Relaxed structures from a DFT study of CoH(tmeda)Cl adsorbed on Al/Co-terminated CoAl(110)

They can include metastable forms and reference structures, such as a clean host or a free molecule. Learned potentials proposed many of the starting structures, and made any amorphous part.

A slab (Al56C6ClCo57H17N2, net moment 2.4 μB), relaxed in rev-vdW-DF2 with the first 56 atoms held:
139
Lattice="13.9062 0 0 -4.6354 11.472 0 0 0 25" pbc="T T F"
Al 0 0 6
Al 6.953 0 6
Co 4.635 0.819 6
Co 11.589 0.819 6
Al 2.318 1.639 6
Al 9.271 1.639 6
Co 0 2.458 6
Co 6.953 2.458 6
Al 4.635 3.278 6
Al 11.589 3.278 6
Co 2.318 4.097 6
Co 9.271 4.097 6
Al 0 4.917 6
Al 6.953 4.917 6
Co -2.318 5.736 6
Co 4.635 5.736 6
Al 2.318 6.555 6
Al 9.271 6.555 6
Co 0 7.375 6
Co 6.953 7.375 6
Al -2.318 8.194 6
Al 4.635 8.194 6
Co 2.318 9.014 6
Co 9.271 9.014 6
Al 0 9.833 6
Al 6.953 9.833 6
Co -2.318 10.653 6
Co 4.635 10.653 6
Al 3.477 0 8.007
Al 10.43 0 8.007
Co 1.159 0.819 8.007
Co 8.112 0.819 8.007
Al 5.794 1.639 8.007
Al 12.747 1.639 8.007
Co 3.477 2.458 8.007
Co 10.43 2.458 8.007
Al 1.159 3.278 8.007
Al 8.112 3.278 8.007
Co -1.159 4.097 8.007
Co 5.794 4.097 8.007
Al 3.477 4.917 8.007
Al 10.43 4.917 8.007
Co 1.159 5.736 8.007
Co 8.112 5.736 8.007
Al -1.159 6.555 8.007
Al 5.794 6.555 8.007
Co 3.477 7.375 8.007
Co 10.43 7.375 8.007
Al 1.159 8.194 8.007
Al 8.112 8.194 8.007
Co -1.159 9.014 8.007
Co 5.794 9.014 8.007
Al -3.477 9.833 8.007
Al 3.477 9.833 8.007
Co 1.159 10.653 8.007
Co 8.112 10.653 8.007
Al 6.963 0.007 10.006
Co 4.642 0.828 9.987
Co 11.59 0.817 9.995
Al 2.321 1.641 10.029
Al 9.273 1.639 10.014
Co 0.012 2.437 10.014
Co 6.958 2.464 9.985
Al 4.644 3.292 10.007
Al 11.59 3.275 10.017
Co 2.321 4.096 9.996
Co 9.272 4.094 9.992
Al 0 4.911 10.013
Al 6.954 4.919 10.012
Co 4.635 5.746 9.992
Co 11.585 5.737 9.991
Al 9.262 6.545 10.007
Al 2.318 6.557 10.013
Co -0.015 7.395 10.021
Co 6.947 7.372 9.984
Al -2.318 8.195 10.046
Al 4.631 8.199 10.012
Co 2.313 9.021 9.991
Co 9.265 9.007 9.987
Al -0.003 9.836 10.043
Al 6.94 9.829 10.003
Co -2.309 10.638 10.005
Co 4.632 10.654 9.991
Al 9.267 11.467 10.028
Co 8.115 0.826 11.94
Co 3.507 2.517 11.932
Co 10.428 2.454 11.94
Co -1.162 4.093 11.942
Co 5.8 4.119 11.937
Co 1.148 5.744 11.932
Co 8.103 5.727 11.94
Co 10.387 7.336 11.933
Co 3.48 7.389 11.94
Co 5.783 9.018 11.936
Co 8.05 10.637 11.927
Co 1.205 10.686 11.93
Al 3.513 0.08 12.036
Co 1.153 0.809 12.011
Al -3.557 9.818 12.043
Al 10.408 0.006 12.136
Al 12.741 1.638 12.128
Al 5.828 1.674 12.097
Al 1.154 3.284 12.114
Al 8.113 3.279 12.138
Al 10.42 4.897 12.135
Al 3.476 4.951 12.128
Al -1.169 6.527 12.087
Al 5.791 6.564 12.139
Al 1.189 8.19 12.084
Al 8.07 8.174 12.089
Co -1.195 9.079 12.105
Al 3.489 9.842 12.139
H 1.376 0.302 13.542
Co -2.245 10.538 13.945
H 3.82 2.07 14.324
Cl -0.85 8.777 14.329
H 8.421 10.312 14.521
H 9.462 8.177 14.628
H 2.129 2.201 14.873
H 5.159 0.129 15.002
C 3.136 1.886 15.172
H 13.726 0.249 15.357
C 8.951 10.637 15.432
N 3.131 0.451 15.514
C 9.979 8.483 15.548
N -3.655 9.937 15.507
H -2.984 7.928 15.615
C 4.511 0.067 15.888
H 3.481 2.491 16.033
H 8.328 10.395 16.314
H -0.098 10.508 16.257
H 9.338 8.238 16.416
H 1.37 0.952 16.541
C 2.214 0.259 16.667
H 4.896 0.749 16.67
C -2.926 10.308 16.742
H -2.086 9.605 16.851
H 2.721 0.537 17.611
H -3.582 10.186 17.628

A slab (Al56C6ClCo57H17N2, net moment 3.4 μB), relaxed in rev-vdW-DF2 with the first 56 atoms held:
139
Lattice="13.9062 0 0 -4.6354 11.472 0 0 0 25" pbc="T T F"
Al 0 0 6
Al 6.953 0 6
Co 4.635 0.819 6
Co 11.589 0.819 6
Al 2.318 1.639 6
Al 9.271 1.639 6
Co 0 2.458 6
Co 6.953 2.458 6
Al 4.635 3.278 6
Al 11.589 3.278 6
Co 2.318 4.097 6
Co 9.271 4.097 6
Al 0 4.917 6
Al 6.953 4.917 6
Co -2.318 5.736 6
Co 4.635 5.736 6
Al 2.318 6.555 6
Al 9.271 6.555 6
Co 0 7.375 6
Co 6.953 7.375 6
Al -2.318 8.194 6
Al 4.635 8.194 6
Co 2.318 9.014 6
Co 9.271 9.014 6
Al 0 9.833 6
Al 6.953 9.833 6
Co -2.318 10.653 6
Co 4.635 10.653 6
Al 3.477 0 8.007
Al 10.43 0 8.007
Co 1.159 0.819 8.007
Co 8.112 0.819 8.007
Al 5.794 1.639 8.007
Al 12.747 1.639 8.007
Co 3.477 2.458 8.007
Co 10.43 2.458 8.007
Al 1.159 3.278 8.007
Al 8.112 3.278 8.007
Co -1.159 4.097 8.007
Co 5.794 4.097 8.007
Al 3.477 4.917 8.007
Al 10.43 4.917 8.007
Co 1.159 5.736 8.007
Co 8.112 5.736 8.007
Al -1.159 6.555 8.007
Al 5.794 6.555 8.007
Co 3.477 7.375 8.007
Co 10.43 7.375 8.007
Al 1.159 8.194 8.007
Al 8.112 8.194 8.007
Co -1.159 9.014 8.007
Co 5.794 9.014 8.007
Al -3.477 9.833 8.007
Al 3.477 9.833 8.007
Co 1.159 10.653 8.007
Co 8.112 10.653 8.007
Co 4.634 0.816 9.994
Co 11.598 0.824 9.985
Al 2.317 1.636 10.013
Al 9.263 1.656 10.02
Co 6.955 2.438 10.005
Co 0.003 2.454 9.992
Al 4.633 3.279 10.018
Al 11.596 3.288 10.006
Co 2.318 4.093 9.993
Co 9.274 4.099 9.992
Al 0.003 4.914 10.019
Al 6.949 4.914 10.006
Co -2.311 5.739 9.993
Co 4.633 5.741 9.996
Al 9.278 6.549 10.013
Al 2.317 6.551 10.009
Co 0 7.373 9.989
Co 6.944 7.384 10.002
Al -2.315 8.198 10.008
Al 4.64 8.198 10.044
Co 2.32 9.013 9.996
Co 9.267 9.023 9.998
Al -0.007 9.829 10.014
Al 6.952 9.833 10.022
Co -2.323 10.655 9.995
Co 4.628 10.66 9.995
Al 2.309 11.467 10.022
Al 9.268 11.466 10.043
Co 1.174 0.828 11.949
Co 3.469 2.45 11.942
Co 10.462 2.513 11.935
Co -1.164 4.093 11.945
Co 5.801 4.101 11.937
Co 1.17 5.733 11.94
Co 8.098 5.706 11.934
Co 3.453 7.345 11.944
Co 10.467 7.38 11.933
Co -1.17 9.006 11.943
Co 1.133 10.64 11.934
Al 10.423 0.107 11.968
Co 8.074 0.799 12.035
Co 5.85 9.053 12.035
Co 8.073 10.591 12.016
Al 12.771 1.639 12.102
Al 5.774 1.655 12.113
Al 1.157 3.286 12.133
Al 8.106 3.272 12.087
Al 3.481 4.897 12.135
Al 10.43 4.946 12.131
Al -1.142 6.545 12.139
Al 5.791 6.556 12.121
Al 8.176 8.103 12.052
Al 1.137 8.18 12.104
Al -3.479 9.836 12.132
Al 3.468 9.8 12.083
Al -1.162 11.463 12.131
H 7.856 0.823 13.597
Cl 6.776 10.016 13.947
Co 4.483 11.215 13.975
H 3.551 8.036 14.531
H 9.663 2.894 14.629
H 1.812 9.624 14.709
H 11.576 1.516 14.997
H 8.063 2.438 15.274
H 5.113 8.291 15.35
C 4.03 8.45 15.433
C 9.141 2.442 15.485
N 3.739 9.896 15.532
C 2.27 10.066 15.605
H 1.997 11.129 15.62
N 9.627 1.06 15.668
C 11.086 1.127 15.901
H 11.494 0.134 16.119
H 3.642 7.917 16.323
H 9.341 3.048 16.389
H 1.865 9.564 16.505
H 11.304 1.804 16.749
C 8.949 0.451 16.835
H 7.902 0.786 16.831
H 5.429 10.074 16.756
C 4.381 10.412 16.767
H 3.899 9.969 17.661
H 9.4 0.81 17.78

A slab (Al56C6ClCo57H17N2, net moment 3.4 μB), relaxed in rev-vdW-DF2 with the first 56 atoms held:
139
Lattice="13.9062 0 0 -4.6354 11.472 0 0 0 25" pbc="T T F"
Al 0 0 6
Al 6.953 0 6
Co 4.635 0.819 6
Co 11.589 0.819 6
Al 2.318 1.639 6
Al 9.271 1.639 6
Co 0 2.458 6
Co 6.953 2.458 6
Al 4.635 3.278 6
Al 11.589 3.278 6
Co 2.318 4.097 6
Co 9.271 4.097 6
Al 0 4.917 6
Al 6.953 4.917 6
Co -2.318 5.736 6
Co 4.635 5.736 6
Al 2.318 6.555 6
Al 9.271 6.555 6
Co 0 7.375 6
Co 6.953 7.375 6
Al -2.318 8.194 6
Al 4.635 8.194 6
Co 2.318 9.014 6
Co 9.271 9.014 6
Al 0 9.833 6
Al 6.953 9.833 6
Co -2.318 10.653 6
Co 4.635 10.653 6
Al 3.477 0 8.007
Al 10.43 0 8.007
Co 1.159 0.819 8.007
Co 8.112 0.819 8.007
Al 5.794 1.639 8.007
Al 12.747 1.639 8.007
Co 3.477 2.458 8.007
Co 10.43 2.458 8.007
Al 1.159 3.278 8.007
Al 8.112 3.278 8.007
Co -1.159 4.097 8.007
Co 5.794 4.097 8.007
Al 3.477 4.917 8.007
Al 10.43 4.917 8.007
Co 1.159 5.736 8.007
Co 8.112 5.736 8.007
Al -1.159 6.555 8.007
Al 5.794 6.555 8.007
Co 3.477 7.375 8.007
Co 10.43 7.375 8.007
Al 1.159 8.194 8.007
Al 8.112 8.194 8.007
Co -1.159 9.014 8.007
Co 5.794 9.014 8.007
Al -3.477 9.833 8.007
Al 3.477 9.833 8.007
Co 1.159 10.653 8.007
Co 8.112 10.653 8.007
Co 4.634 0.808 10.011
Co 11.589 0.82 9.989
Al 9.273 1.643 10.007
Al 2.306 1.65 10.01
Co -0.009 2.456 9.99
Co 6.958 2.451 9.992
Al 4.642 3.279 10
Al 11.587 3.28 10.019
Co 2.315 4.098 9.988
Co 9.272 4.101 9.993
Al -0.007 4.909 10.005
Al 6.959 4.913 10.016
Co 11.586 5.738 9.993
Co 4.636 5.751 9.999
Al 2.322 6.543 10.026
Al 9.273 6.557 10.011
Co -0.008 7.375 9.998
Co 6.957 7.377 9.992
Al -2.315 8.199 10.036
Al 4.647 8.198 10.016
Co 2.326 9.004 10.01
Co 9.274 9.01 9.991
Al 0.001 9.832 10.026
Al 6.96 9.835 10.014
Co -2.311 10.653 10.004
Co 4.634 10.653 9.996
Al 2.31 11.466 10.046
Al 9.266 11.468 10.002
Co 1.116 0.802 11.924
Co 8.139 0.853 11.943
Co 3.501 2.486 11.925
Co 10.421 2.46 11.939
Co -1.149 4.097 11.943
Co 5.79 4.087 11.932
Co 1.134 5.669 11.937
Co 8.126 5.742 11.941
Co 10.414 7.365 11.945
Co 5.817 9.018 11.934
Co 8.123 10.659 11.942
Co 3.537 7.383 12.029
Al 1.176 8.09 12.043
Co -1.101 9.01 12.001
Co 1.136 10.566 12.03
Al 10.454 0.011 12.102
Al 3.399 0.103 12.081
Al 5.803 1.633 12.102
Al 12.731 1.647 12.138
Al 1.162 3.237 12.121
Al 8.112 3.298 12.133
Al 3.488 4.913 12.081
Al 10.437 4.907 12.135
Al -1.178 6.546 12.113
Al 5.826 6.526 12.103
Al 8.115 8.201 12.125
Al -3.477 9.823 12.103
Al 3.492 9.874 12.09
H 3.909 7.229 13.555
Cl -0.309 10.229 13.873
Co 2.677 8.374 13.973
H 8.258 0.078 14.516
H 1.66 5.384 14.577
H 5.319 9.882 14.689
H -0.033 6.993 14.905
H 3.282 5.588 15.296
H 2.033 11.312 15.281
C 3.111 11.149 15.404
C 2.208 5.756 15.456
N 3.386 9.7 15.53
N 1.942 7.199 15.618
C 4.852 9.505 15.61
H 5.099 8.439 15.693
C 0.483 7.377 15.795
H 0.227 8.437 15.906
H 8.108 0.216 16.301
H 1.875 5.197 16.352
H 5.266 10.05 16.48
H 0.135 6.82 16.686
H 3.685 7.274 16.779
C 2.673 7.704 16.802
C 2.737 9.216 16.775
H 1.723 9.643 16.806
H 2.19 7.357 17.737
H 3.279 9.596 17.663

A slab (Al56C6ClCo57H17N2, net moment 3.4 μB), relaxed in rev-vdW-DF2 with the first 56 atoms held:
139
Lattice="13.9062 0 0 -4.6354 11.472 0 0 0 25" pbc="T T F"
Al 0 0 6
Al 6.953 0 6
Co 4.635 0.819 6
Co 11.589 0.819 6
Al 2.318 1.639 6
Al 9.271 1.639 6
Co 0 2.458 6
Co 6.953 2.458 6
Al 4.635 3.278 6
Al 11.589 3.278 6
Co 2.318 4.097 6
Co 9.271 4.097 6
Al 0 4.917 6
Al 6.953 4.917 6
Co -2.318 5.736 6
Co 4.635 5.736 6
Al 2.318 6.555 6
Al 9.271 6.555 6
Co 0 7.375 6
Co 6.953 7.375 6
Al -2.318 8.194 6
Al 4.635 8.194 6
Co 2.318 9.014 6
Co 9.271 9.014 6
Al 0 9.833 6
Al 6.953 9.833 6
Co -2.318 10.653 6
Co 4.635 10.653 6
Al 3.477 0 8.007
Al 10.43 0 8.007
Co 1.159 0.819 8.007
Co 8.112 0.819 8.007
Al 5.794 1.639 8.007
Al 12.747 1.639 8.007
Co 3.477 2.458 8.007
Co 10.43 2.458 8.007
Al 1.159 3.278 8.007
Al 8.112 3.278 8.007
Co -1.159 4.097 8.007
Co 5.794 4.097 8.007
Al 3.477 4.917 8.007
Al 10.43 4.917 8.007
Co 1.159 5.736 8.007
Co 8.112 5.736 8.007
Al -1.159 6.555 8.007
Al 5.794 6.555 8.007
Co 3.477 7.375 8.007
Co 10.43 7.375 8.007
Al 1.159 8.194 8.007
Al 8.112 8.194 8.007
Co -1.159 9.014 8.007
Co 5.794 9.014 8.007
Al -3.477 9.833 8.007
Al 3.477 9.833 8.007
Co 1.159 10.653 8.007
Co 8.112 10.653 8.007
Al 6.952 0.004 10.009
Al 13.897 0.008 10.012
Co 4.638 0.815 9.995
Co 11.581 0.819 9.993
Al 2.322 1.641 10.006
Al 9.268 1.642 10.018
Co -0.004 2.458 9.992
Co 6.953 2.463 9.994
Al 4.639 3.276 10.015
Al 11.582 3.271 10.007
Co 2.317 4.113 10.002
Co 9.266 4.102 9.99
Al 0.006 4.9 10.018
Al 6.953 4.92 10.013
Co 4.638 5.74 9.992
Co 11.585 5.737 9.993
Al 2.329 6.561 10.015
Al 9.273 6.562 10.04
Co 0.01 7.362 10.008
Co 6.956 7.373 9.995
Al -2.317 8.196 10.021
Al 4.641 8.199 10.014
Co 2.312 9.013 9.999
Co 9.273 9.005 9.997
Al -0.007 9.83 10.046
Al 6.949 9.831 10.008
Co -2.312 10.647 10
Co 4.635 10.656 9.988
Co 1.17 0.85 11.934
Co 8.099 0.825 11.939
Co 3.471 2.454 11.932
Co 10.431 2.467 11.942
Co -1.183 4.057 11.938
Co 5.801 4.106 11.942
Co 8.094 5.73 11.948
Co 3.493 7.387 11.932
Co 5.801 9.025 11.942
Co 1.177 10.68 11.947
Co 8.07 10.651 11.932
Co 1.206 5.745 12.024
Al -1.142 6.475 12.012
Co 10.467 7.438 12.014
Co -1.234 9.001 12.022
Al 3.479 0.005 12.127
Al 10.41 0.013 12.139
Al 12.745 1.618 12.132
Al 5.789 1.657 12.137
Al 1.165 3.276 12.088
Al 8.112 3.272 12.134
Al 3.502 4.895 12.101
Al 10.405 4.924 12.084
Al 5.794 6.567 12.127
Al 1.145 8.228 12.104
Al 8.11 8.194 12.128
Al -3.549 9.927 12.055
Al 3.492 9.851 12.096
H 1.586 5.504 13.527
Cl -2.238 8.06 13.941
Co 0.314 6.616 14.001
H 12.013 4.242 14.6
H 2.847 8.594 14.584
H 0.713 9.706 14.754
H 0.299 3.587 14.975
H 11.357 5.751 15.295
H 3.094 6.994 15.316
C -1.856 4.919 15.467
C 2.625 7.976 15.463
N -0.479 5.432 15.625
N 1.161 7.818 15.606
C 0.55 9.165 15.697
C 0.413 4.269 15.828
H 1.464 4.576 15.876
H -0.532 9.082 15.859
H 11.74 4.361 16.372
H 3.054 8.464 16.36
H 1.004 9.734 16.531
H -1.258 7.075 16.657
H 0.141 3.73 16.757
C -0.44 6.35 16.786
C 0.894 7.059 16.856
H 1.704 6.327 16.986
H -0.629 5.796 17.728
H 0.928 7.735 17.731

A slab (Al56C6ClCo57H17N2, net moment 3.6 μB), relaxed in rev-vdW-DF2 with the first 56 atoms held:
139
Lattice="13.9062 0 0 -4.6354 11.472 0 0 0 25" pbc="T T F"
Al 0 0 6
Al 6.953 0 6
Co 4.635 0.819 6
Co 11.589 0.819 6
Al 2.318 1.639 6
Al 9.271 1.639 6
Co 0 2.458 6
Co 6.953 2.458 6
Al 4.635 3.278 6
Al 11.589 3.278 6
Co 2.318 4.097 6
Co 9.271 4.097 6
Al 0 4.917 6
Al 6.953 4.917 6
Co -2.318 5.736 6
Co 4.635 5.736 6
Al 2.318 6.555 6
Al 9.271 6.555 6
Co 0 7.375 6
Co 6.953 7.375 6
Al -2.318 8.194 6
Al 4.635 8.194 6
Co 2.318 9.014 6
Co 9.271 9.014 6
Al 0 9.833 6
Al 6.953 9.833 6
Co -2.318 10.653 6
Co 4.635 10.653 6
Al 3.477 0 8.007
Al 10.43 0 8.007
Co 1.159 0.819 8.007
Co 8.112 0.819 8.007
Al 5.794 1.639 8.007
Al 12.747 1.639 8.007
Co 3.477 2.458 8.007
Co 10.43 2.458 8.007
Al 1.159 3.278 8.007
Al 8.112 3.278 8.007
Co -1.159 4.097 8.007
Co 5.794 4.097 8.007
Al 3.477 4.917 8.007
Al 10.43 4.917 8.007
Co 1.159 5.736 8.007
Co 8.112 5.736 8.007
Al -1.159 6.555 8.007
Al 5.794 6.555 8.007
Co 3.477 7.375 8.007
Co 10.43 7.375 8.007
Al 1.159 8.194 8.007
Al 8.112 8.194 8.007
Co -1.159 9.014 8.007
Co 5.794 9.014 8.007
Al -3.477 9.833 8.007
Al 3.477 9.833 8.007
Co 1.159 10.653 8.007
Co 8.112 10.653 8.007
Al 0.003 0.001 10.007
Al 6.94 0.011 10.021
Co 4.63 0.816 9.992
Co 11.589 0.817 9.996
Al 2.317 1.639 10.019
Al 9.279 1.644 10.024
Co 6.97 2.443 10.007
Co 0.004 2.459 9.988
Al 4.634 3.275 10.007
Al 11.597 3.284 10.014
Co 2.318 4.098 9.997
Co 9.279 4.097 9.995
Al 0.003 4.917 10.011
Al 6.961 4.908 10.011
Co -2.314 5.74 9.992
Co 4.628 5.742 9.997
Al 2.323 6.554 10.044
Al 9.276 6.558 10.01
Co 0.003 7.37 9.991
Co 6.948 7.386 10.003
Al -2.317 8.195 10.019
Al 4.636 8.194 10.022
Co 2.31 9.004 9.984
Co 9.267 9.016 9.996
Al -0.011 9.829 10.004
Al 6.948 9.829 10.044
Co -2.32 10.651 9.992
Co 4.633 10.66 9.993
Co 1.151 0.809 11.938
Co 3.486 2.464 11.942
Co 10.451 2.481 11.935
Co -1.143 4.108 11.942
Co 5.784 4.065 11.93
Co 1.143 5.714 11.949
Co 8.146 5.736 11.936
Co 10.425 7.372 11.941
Co -1.148 9.021 11.944
Co 1.095 10.637 11.935
Co 8.151 10.665 11.943
Co 8.149 0.846 12.04
Co 3.546 7.388 12.016
Co 5.733 8.98 12.038
Al 3.375 9.874 11.965
Al 3.451 0.011 12.134
Al 10.469 -0.001 12.081
Al 5.795 1.631 12.091
Al 12.767 1.659 12.105
Al 1.167 3.26 12.135
Al 8.104 3.298 12.117
Al 3.476 4.916 12.134
Al 10.451 4.922 12.136
Al 5.859 6.465 12.051
Al -1.166 6.565 12.131
Al 1.152 8.166 12.101
Al 8.111 8.196 12.115
Al -3.459 9.823 12.133
H 8.264 1.019 13.606
Cl 4.53 8.396 13.946
Co 4.209 10.939 13.969
H 7.519 10.685 14.509
H 5.712 0.108 14.653
H 11.298 1.394 14.727
H 1.671 9.29 14.984
H 6.724 1.423 15.306
H 6.738 9.305 15.323
C 6.969 10.374 15.411
C 6.33 0.418 15.508
N 5.717 11.153 15.523
C 10.713 1.115 15.613
H 9.816 1.746 15.625
N 2.806 10.932 15.672
C 2.213 9.595 15.89
H 2.991 8.851 16.099
H 7.608 10.544 16.3
H 5.7 0.441 16.418
H 11.317 1.306 16.521
H 1.505 9.628 16.741
H 4.95 9.62 16.725
C 5.012 10.719 16.753
C 3.627 11.326 16.84
H 8.327 0.951 16.853
H 5.603 10.995 17.65
H 3.135 11.019 17.783
